Relaxed structures: P6422 TaSi2(10-10) on I4/mmm TiH2(101)

3 cells of TaSi2(10-10) on 11 of TiH2(101), with [1-213] along [31-3]; the film is strained by −0.6% and −1.0% in the plane and +0.5% along its normal. The learned potential PET-MAD placed the film on the substrate, for up to three pairs of terminations. DFT then relaxed up to 6 Å on each side of the interface, with the rest of the substrate held and the rest of the film rigid, and the same atoms of each slab alone.

The interface (88 H, 54 Si, 27 Ta and 44 Ti atoms), relaxed in r2SCAN+rVV10:
213
Lattice="-7.5591 2.7287 0 -3.5663 -10.915 0 0 0 35.84" pbc="T T F"
H -6.127 -9.371 7.095
H -10.614 -6.643 7.095
H -7.541 -6.643 7.095
H -4.468 -6.643 7.095
H -8.954 -3.914 7.095
H -5.881 -3.914 7.095
H -2.808 -3.914 7.095
H -7.294 -1.185 7.095
H -4.221 -1.185 7.095
H -1.148 -1.185 7.095
H -5.634 1.544 7.095
Ti -7.635 -8.454 7.88
Ti -4.562 -8.454 7.88
Ti -9.048 -5.726 7.88
Ti -5.975 -5.726 7.88
Ti -2.902 -5.726 7.88
Ti -7.388 -2.997 7.88
Ti -4.315 -2.997 7.88
Ti -1.242 -2.997 7.88
Ti -5.728 -0.268 7.88
Ti -2.655 -0.268 7.88
Ti -7.142 2.461 7.88
H -4.683 -10.251 8.471
H -9.169 -7.522 8.471
H -6.096 -7.522 8.471
H -3.023 -7.522 8.471
H -7.509 -4.793 8.471
H -4.436 -4.793 8.471
H -8.922 -2.065 8.471
H -5.849 -2.065 8.471
H -2.776 -2.065 8.471
H -7.262 0.664 8.471
H -4.189 0.664 8.471
H -7.7 -8.411 9.722
H -4.627 -8.411 9.722
H -9.113 -5.682 9.722
H -6.04 -5.682 9.722
H -2.967 -5.682 9.722
H -7.453 -2.953 9.722
H -4.38 -2.953 9.722
H -1.307 -2.953 9.722
H -5.793 -0.225 9.722
H -2.72 -0.225 9.722
H -7.207 2.504 9.722
Ti -4.747 -10.203 10.378
Ti -9.233 -7.474 10.378
Ti -6.16 -7.474 10.378
Ti -3.087 -7.474 10.378
Ti -7.574 -4.746 10.378
Ti -4.501 -4.746 10.378
Ti -8.987 -2.017 10.378
Ti -5.914 -2.017 10.378
Ti -2.841 -2.017 10.378
Ti -7.327 0.712 10.378
Ti -4.254 0.712 10.378
H -6.28 -9.272 10.993
H -3.207 -9.272 10.993
H -7.693 -6.543 10.993
H -4.62 -6.543 10.993
H -9.106 -3.814 10.993
H -6.033 -3.814 10.993
H -2.96 -3.814 10.993
H -7.446 -1.086 10.993
H -4.374 -1.086 10.993
H -1.3 -1.086 10.993
H -5.787 1.643 10.993
H -2.905 -1.972 12.242
H -4.82 -10.12 12.281
H -9.322 -7.46 12.308
H -6.223 -7.399 12.289
H -3.152 -7.445 12.298
H -7.665 -4.697 12.283
H -4.605 -4.726 12.284
H -9.036 -1.981 12.275
H -5.962 -2 12.279
H -7.336 0.745 12.281
H -4.337 0.777 12.281
Ti -1.294 -1.016 12.833
Ti -6.369 -9.174 12.912
Ti -7.795 -6.505 12.901
Ti -6.133 -3.766 12.919
Ti -3.061 -3.8 12.851
Ti -7.431 -1.071 12.924
Ti -4.461 -1.034 12.891
Ti -3.295 -9.25 12.971
Ti -4.663 -6.509 12.959
Ti -9.187 -3.748 12.95
Ti -5.845 1.661 13.046
H -1.448 -2.877 13.252
H -2.864 -0.089 13.351
H -9.301 -5.576 13.536
H -6.221 -5.583 13.51
H -4.567 -2.859 13.511
H -7.881 -8.278 13.645
H -4.808 -8.312 13.641
H -3.14 -5.575 13.644
H -5.939 -0.146 13.599
H -7.359 2.603 13.644
H -7.622 -2.842 13.661
H -3.054 -3.806 14.735
H -6.411 -9.201 14.768
H -7.816 -6.466 14.783
H -6.125 -3.721 14.847
H -1.309 -0.937 14.756
H -4.646 -6.541 14.885
H -9.234 -3.692 14.906
H -7.428 -0.978 14.854
H -4.613 -1.009 14.87
H -3.397 -9.346 14.971
Ti -1.515 -2.742 15.037
H -5.889 1.634 15.032
Ti -2.973 -0.189 15.158
Ti -9.436 -5.565 15.411
Ti -6.164 -5.611 15.4
Ti -4.487 -2.831 15.434
Ti -4.889 -8.349 15.634
Ti -7.901 -8.19 15.631
Ti -3.197 -5.52 15.715
Ti -7.621 -2.776 15.651
H -7.739 -4.653 15.895
Ti -7.385 2.514 15.887
H -1.606 -4.475 15.997
H -2.887 -1.924 15.978
H -6.34 -7.33 16.094
H -4.728 -4.571 16.092
Ti -6.011 -0.086 16.053
H -4.222 0.722 16.147
H -5.218 -10.219 16.163
H -3.321 -7.411 16.2
H -9.406 -7.277 16.198
H -5.992 -1.977 16.223
H -7.893 0.597 16.39
Ta -7.829 -5.276 17.637
Ta -1.625 -3.416 17.592
Ta -2.989 1.063 17.602
Si -5.334 -5.836 17.888
Si -2.747 -7.573 18.048
Si -4.075 -3.026 18.036
Si -5.439 1.735 18.042
Si -4.133 -10.284 18.193
Si -6.82 -1.337 18.186
Si -8.548 -3.01 18.542
Si -7.201 -7.553 18.645
Si -2.34 -1.185 18.74
Ta -3.372 -5.214 19.423
Ta -4.739 -0.567 19.426
Ta -4.807 -8.111 19.476
Ta -9.598 -7.007 19.522
Ta -6.141 -3.581 19.452
Ta -7.485 0.967 19.471
Si -6.554 -9.819 20.32
Si -7.872 -5.276 20.32
Si -1.659 -3.482 20.304
Si -5.471 -5.784 20.846
Si -4.044 -2.97 20.839
Si -4.155 -10.327 20.895
Si -2.709 -7.511 20.868
Si -6.816 -1.218 20.877
Si -5.385 1.584 20.886
Ta -7.215 -7.557 21.573
Ta -8.536 -3.005 21.581
Ta -2.32 -1.191 21.565
Si -4.78 -8.137 22.188
Si -9.643 -6.963 22.199
Si -3.417 -5.152 22.174
Si -6.102 -3.601 22.171
Si -4.755 -0.599 22.168
Si -7.444 0.95 22.184
Si -6.547 -9.833 22.88
Si -7.872 -5.281 22.882
Si -1.653 -3.461 22.877
Ta -4.133 -10.361 23.62
Ta -2.731 -7.482 23.619
Ta -5.464 -5.813 23.62
Ta -4.062 -2.934 23.619
Ta -6.795 -1.265 23.62
Ta -5.393 1.614 23.619
Si -7.209 -7.559 24.384
Si -8.54 -3.011 24.384
Si -2.312 -1.192 24.384
Si -4.83 -8.05 25.009
Si -9.589 -7.063 25.005
Si -3.361 -5.244 25.005
Si -6.161 -3.502 25.009
Si -4.692 -0.696 25.005
Si -7.492 1.046 25.009
Ta -6.547 -9.832 25.659
Ta -7.878 -5.284 25.659
Ta -1.65 -3.465 25.659
Si -4.105 -10.439 26.287
Si -2.759 -7.406 26.286
Si -5.436 -5.891 26.287
Si -4.09 -2.858 26.286
Si -6.767 -1.343 26.287
Si -5.42 1.69 26.286
Si -7.211 -7.562 27.103
Si -8.542 -3.015 27.103
Si -2.314 -1.195 27.103
Ta -4.769 -8.144 27.714
Ta -9.65 -6.97 27.711
Ta -3.422 -5.15 27.711
Ta -6.1 -3.596 27.714
Ta -4.753 -0.602 27.711
Ta -7.431 0.952 27.714
Si -6.544 -9.832 28.451
Si -7.875 -5.284 28.451
Si -1.647 -3.465 28.451
Si -4.29 -10.593 28.899
Si -2.562 -7.242 28.898
Si -5.621 -6.045 28.899
Si -3.893 -2.694 28.898
Si -6.952 -1.497 28.899
Si -5.224 1.854 28.898

The strained slab of P6422 TaSi2(10-10) alone (54 Si and 27 Ta atoms), relaxed in r2SCAN+rVV10:
81
Lattice="-7.5591 2.7287 0 -3.5663 -10.915 0 0 0 25.6" pbc="T T F"
Ta -7.839 -5.304 7.153
Ta -1.611 -3.485 7.152
Ta -2.942 1.063 7.152
Si -4.106 -10.271 7.484
Si -2.681 -7.61 7.484
Si -5.437 -5.724 7.484
Si -4.013 -3.063 7.484
Si -6.767 -1.175 7.484
Si -5.344 1.485 7.484
Si -7.173 -7.578 8.175
Si -8.504 -3.03 8.175
Si -2.276 -1.211 8.174
Ta -9.569 -7.051 8.95
Ta -3.341 -5.232 8.95
Ta -4.672 -0.684 8.95
Ta -4.777 -8.102 8.951
Ta -6.108 -3.555 8.951
Ta -7.439 0.993 8.951
Si -6.508 -9.85 9.773
Si -7.839 -5.302 9.773
Si -1.611 -3.483 9.773
Si -4.123 -10.329 10.328
Si -2.663 -7.553 10.328
Si -5.455 -5.781 10.328
Si -3.994 -3.005 10.328
Si -6.785 -1.233 10.328
Si -5.325 1.543 10.328
Ta -7.174 -7.576 11.047
Ta -8.505 -3.028 11.047
Ta -2.276 -1.209 11.047
Si -4.735 -8.159 11.66
Si -9.613 -6.991 11.659
Si -3.385 -5.172 11.659
Si -6.066 -3.612 11.66
Si -4.715 -0.624 11.659
Si -7.397 0.936 11.66
Si -6.508 -9.85 12.363
Si -7.839 -5.302 12.363
Si -1.611 -3.483 12.363
Ta -4.095 -10.378 13.1
Ta -2.693 -7.5 13.099
Ta -5.426 -5.83 13.1
Ta -4.024 -2.952 13.099
Ta -6.757 -1.282 13.1
Ta -5.355 1.596 13.099
Si -7.17 -7.576 13.864
Si -8.501 -3.029 13.864
Si -2.273 -1.209 13.864
Si -4.792 -8.067 14.488
Si -9.551 -7.081 14.484
Si -3.323 -5.261 14.484
Si -6.122 -3.519 14.488
Si -4.654 -0.714 14.484
Si -7.454 1.029 14.488
Ta -6.509 -9.849 15.139
Ta -7.84 -5.302 15.139
Ta -1.612 -3.482 15.139
Si -4.067 -10.457 15.767
Si -2.72 -7.424 15.766
Si -5.398 -5.909 15.767
Si -4.051 -2.876 15.766
Si -6.729 -1.361 15.767
Si -5.382 1.672 15.766
Si -7.173 -7.58 16.582
Si -8.504 -3.032 16.582
Si -2.276 -1.213 16.582
Ta -4.731 -8.161 17.194
Ta -9.612 -6.987 17.19
Ta -3.384 -5.168 17.19
Ta -6.062 -3.613 17.194
Ta -4.715 -0.62 17.19
Ta -7.393 0.935 17.194
Si -6.506 -9.85 17.931
Si -7.837 -5.302 17.931
Si -1.609 -3.483 17.931
Si -4.252 -10.611 18.379
Si -2.523 -7.259 18.378
Si -5.583 -6.063 18.379
Si -3.855 -2.711 18.378
Si -6.913 -1.515 18.379
Si -5.185 1.837 18.378

The interface (88 H, 54 Si, 27 Ta and 44 Ti atoms), relaxed in r2SCAN+rVV10:
213
Lattice="-7.5591 2.7287 0 -3.5663 -10.915 0 0 0 34.56" pbc="T T F"
H -6.127 -9.371 6.516
H -10.614 -6.643 6.516
H -7.541 -6.643 6.516
H -4.468 -6.643 6.516
H -8.954 -3.914 6.516
H -5.881 -3.914 6.516
H -2.808 -3.914 6.516
H -7.294 -1.185 6.516
H -4.221 -1.185 6.516
H -1.148 -1.185 6.516
H -5.634 1.544 6.516
Ti -7.635 -8.454 7.301
Ti -4.562 -8.454 7.301
Ti -9.048 -5.726 7.301
Ti -5.975 -5.726 7.301
Ti -2.902 -5.726 7.301
Ti -7.388 -2.997 7.301
Ti -4.315 -2.997 7.301
Ti -1.242 -2.997 7.301
Ti -5.728 -0.268 7.301
Ti -2.655 -0.268 7.301
Ti -7.142 2.461 7.301
H -4.683 -10.251 7.892
H -9.169 -7.522 7.892
H -6.096 -7.522 7.892
H -3.023 -7.522 7.892
H -7.509 -4.793 7.892
H -4.436 -4.793 7.892
H -8.922 -2.065 7.892
H -5.849 -2.065 7.892
H -2.776 -2.065 7.892
H -7.262 0.664 7.892
H -4.189 0.664 7.892
H -7.7 -8.411 9.143
H -4.627 -8.411 9.143
H -9.113 -5.682 9.143
H -6.04 -5.682 9.143
H -2.967 -5.682 9.143
H -7.453 -2.953 9.143
H -4.38 -2.953 9.143
H -1.307 -2.953 9.143
H -5.793 -0.225 9.143
H -2.72 -0.225 9.143
H -7.207 2.504 9.143
Ti -4.747 -10.203 9.799
Ti -9.233 -7.474 9.799
Ti -6.16 -7.474 9.799
Ti -3.087 -7.474 9.799
Ti -7.574 -4.746 9.799
Ti -4.501 -4.746 9.799
Ti -8.987 -2.017 9.799
Ti -5.914 -2.017 9.799
Ti -2.841 -2.017 9.799
Ti -7.327 0.712 9.799
Ti -4.254 0.712 9.799
H -6.28 -9.272 10.414
H -3.207 -9.272 10.414
H -7.693 -6.543 10.414
H -4.62 -6.543 10.414
H -9.106 -3.814 10.414
H -6.033 -3.814 10.414
H -2.96 -3.814 10.414
H -7.446 -1.086 10.414
H -4.374 -1.086 10.414
H -1.3 -1.086 10.414
H -5.787 1.643 10.414
H -4.824 -10.157 11.705
H -9.325 -7.413 11.693
H -6.241 -7.412 11.702
H -3.165 -7.397 11.709
H -7.663 -4.661 11.708
H -4.581 -4.675 11.709
H -9.062 -1.951 11.712
H -2.918 -1.976 11.715
H -5.976 -1.946 11.715
H -7.412 0.76 11.699
H -4.316 0.762 11.709
Ti -6.339 -9.218 12.347
Ti -3.302 -9.187 12.327
Ti -7.795 -6.457 12.294
Ti -4.703 -6.469 12.337
Ti -6.125 -3.731 12.331
Ti -1.402 -1.04 12.343
Ti -5.867 1.695 12.3
Ti -3.039 -3.761 12.362
Ti -9.194 -3.731 12.372
Ti -7.517 -1.029 12.358
Ti -4.422 -1.024 12.36
H -7.869 -8.285 12.912
H -7.396 2.636 12.906
H -4.807 -8.27 13.009
H -9.31 -5.537 12.985
H -6.233 -5.541 12.961
H -3.163 -5.55 13.03
H -7.631 -2.823 13.033
H -4.554 -2.83 13.031
H -1.489 -2.841 12.999
H -5.942 -0.107 12.979
H -2.886 -0.102 13.057
H -6.359 -9.19 14.218
H -3.342 -9.188 14.242
H -7.832 -6.417 14.198
H -4.746 -6.428 14.21
H -7.475 -1.042 14.234
H -5.852 1.732 14.198
H -9.24 -3.711 14.267
H -6.16 -3.683 14.257
H -3.032 -3.725 14.277
H -4.441 -1.004 14.311
H -1.425 -1.031 14.294
Ti -7.884 -8.184 14.803
Ti -7.378 2.595 14.789
Ti -9.352 -5.573 14.95
Ti -6.336 -5.467 14.891
Ti -1.348 -2.876 14.935
Ti -5.974 -0.024 14.906
Ti -4.834 -8.199 15.011
Ti -3.214 -5.493 14.994
Ti -7.666 -2.8 15.021
Ti -4.591 -2.847 14.973
Ti -2.96 -0.074 15.13
H -6.085 -1.841 15.249
H -4.875 -10.094 15.333
H -6.383 -7.268 15.291
H -4.753 -4.607 15.259
H -4.475 0.925 15.318
H -7.854 -4.604 15.364
H -2.948 -1.959 15.399
H -9.43 -7.395 15.453
H -3.267 -7.323 15.471
H -1.61 -4.613 15.606
H -7.45 0.889 15.659
Si -6.711 -8.791 16.922
Si -4.281 -10.338 16.994
Si -5.105 -6.129 16.973
Si -8.575 -4.179 17.038
Si -6.534 -1.427 17.002
Si -2.404 -2.181 17.089
Si -3.767 -4.148 17.345
Si -4.994 0.455 17.385
Si -10.027 -6.029 17.546
Ta -7.478 0.957 18.033
Ta -7.546 -6.466 18.129
Ta -6.177 -3.682 18.128
Ta -8.888 -1.851 18.137
Ta -2.72 -0.072 18.349
Ta -4.784 -8.194 18.371
Si -9.312 -8.216 18.922
Si -3.022 -6.412 18.941
Si -4.465 -1.875 18.96
Si -6.954 -8.68 19.649
Si -5.453 -5.941 19.626
Si -8.235 -4.144 19.642
Si -2.001 -2.316 19.64
Si -6.819 -1.384 19.618
Si -4.114 -10.492 19.66
Ta -9.95 -5.938 20.329
Ta -3.734 -4.131 20.273
Ta -5.095 0.402 20.293
Si -7.535 -6.524 20.914
Si -6.16 -3.559 20.923
Si -8.876 -1.974 20.923
Si -7.498 0.989 20.921
Si -4.825 -8.096 20.982
Si -2.664 -0.161 20.98
Si -9.3 -8.225 21.577
Si -3.073 -6.395 21.587
Si -4.413 -1.862 21.584
Ta -4.159 -10.423 22.367
Ta -6.892 -8.754 22.368
Ta -5.49 -5.875 22.367
Ta -8.223 -4.206 22.368
Ta -1.995 -2.387 22.368
Ta -6.821 -1.327 22.367
Si -9.968 -5.951 23.124
Si -3.74 -4.132 23.124
Si -5.071 0.416 23.124
Si -4.807 -8.206 23.771
Si -7.572 -6.423 23.773
Si -6.138 -3.658 23.771
Si -8.903 -1.875 23.773
Si -2.675 -0.056 23.773
Si -7.469 0.89 23.771
Ta -9.305 -8.225 24.391
Ta -3.077 -6.406 24.391
Ta -4.408 -1.858 24.391
Si -4.161 -10.39 25.107
Si -6.89 -8.791 25.108
Si -5.492 -5.842 25.107
Si -8.221 -4.243 25.108
Si -1.993 -2.424 25.108
Si -6.823 -1.294 25.107
Si -9.97 -5.952 25.657
Si -3.742 -4.133 25.657
Si -5.073 0.415 25.657
Ta -4.804 -8.157 26.475
Ta -7.578 -6.474 26.479
Ta -6.135 -3.609 26.475
Ta -8.909 -1.926 26.479
Ta -2.68 -0.107 26.479
Ta -7.466 0.938 26.475
Si -9.303 -8.23 27.287
Si -3.074 -6.411 27.287
Si -4.405 -1.863 27.287
Si -4.23 -10.366 27.943
Si -5.561 -5.818 27.943
Si -6.892 -1.27 27.943
Si -6.796 -8.817 27.958
Si -8.127 -4.269 27.958
Si -1.899 -2.45 27.958
Ta -9.961 -5.951 28.253
Ta -3.732 -4.132 28.253
Ta -5.063 0.416 28.253

The strained slab of P6422 TaSi2(10-10) alone (54 Si and 27 Ta atoms), relaxed in r2SCAN+rVV10:
81
Lattice="-7.5591 2.7287 0 -3.5663 -10.915 0 0 0 25.6" pbc="T T F"
Si -3.841 -10.529 7.135
Si -7.132 -8.721 7.136
Si -5.172 -5.981 7.135
Si -8.463 -4.173 7.136
Si -2.235 -2.354 7.136
Si -6.503 -1.433 7.135
Si -9.932 -5.987 7.684
Si -3.704 -4.168 7.684
Si -5.035 0.38 7.684
Ta -4.796 -8.248 8.361
Ta -7.508 -6.454 8.361
Ta -6.127 -3.7 8.361
Ta -8.839 -1.906 8.361
Ta -2.611 -0.087 8.361
Ta -7.458 0.848 8.361
Si -9.267 -8.26 9.014
Si -3.038 -6.441 9.014
Si -4.369 -1.893 9.014
Si -4.075 -10.522 9.754
Si -6.897 -8.727 9.754
Si -5.406 -5.974 9.754
Si -8.228 -4.179 9.754
Si -2 -2.36 9.754
Si -6.737 -1.426 9.754
Ta -9.931 -5.986 10.453
Ta -3.703 -4.166 10.453
Ta -5.034 0.381 10.453
Si -4.797 -8.132 11.056
Si -7.507 -6.566 11.056
Si -6.127 -3.584 11.056
Si -8.838 -2.018 11.056
Si -2.61 -0.199 11.056
Si -7.458 0.964 11.056
Si -9.266 -8.259 11.725
Si -3.038 -6.44 11.725
Si -4.369 -1.892 11.725
Ta -4.12 -10.457 12.501
Ta -6.853 -8.788 12.502
Ta -5.451 -5.909 12.501
Ta -8.184 -4.24 12.502
Ta -1.956 -2.421 12.502
Ta -6.782 -1.361 12.501
Si -9.929 -5.985 13.258
Si -3.701 -4.165 13.258
Si -5.032 0.382 13.258
Si -4.769 -8.239 13.905
Si -7.534 -6.457 13.907
Si -6.1 -3.691 13.905
Si -8.864 -1.909 13.907
Si -2.636 -0.089 13.907
Si -7.431 0.856 13.905
Ta -9.267 -8.259 14.526
Ta -3.038 -6.44 14.526
Ta -4.37 -1.892 14.526
Si -4.123 -10.424 15.241
Si -6.852 -8.825 15.243
Si -5.454 -5.876 15.241
Si -8.183 -4.277 15.243
Si -1.955 -2.458 15.243
Si -6.785 -1.328 15.241
Si -9.932 -5.986 15.791
Si -3.704 -4.167 15.791
Si -5.034 0.381 15.791
Ta -4.766 -8.191 16.61
Ta -7.539 -6.508 16.613
Ta -6.096 -3.643 16.61
Ta -8.87 -1.96 16.613
Ta -2.642 -0.141 16.613
Ta -7.427 0.905 16.61
Si -9.264 -8.264 17.421
Si -3.036 -6.445 17.421
Si -4.367 -1.897 17.421
Si -4.192 -10.399 18.077
Si -6.757 -8.851 18.092
Si -5.523 -5.851 18.077
Si -8.088 -4.303 18.092
Si -1.86 -2.484 18.092
Si -6.854 -1.304 18.077
Ta -9.922 -5.985 18.387
Ta -3.694 -4.165 18.387
Ta -5.025 0.383 18.387
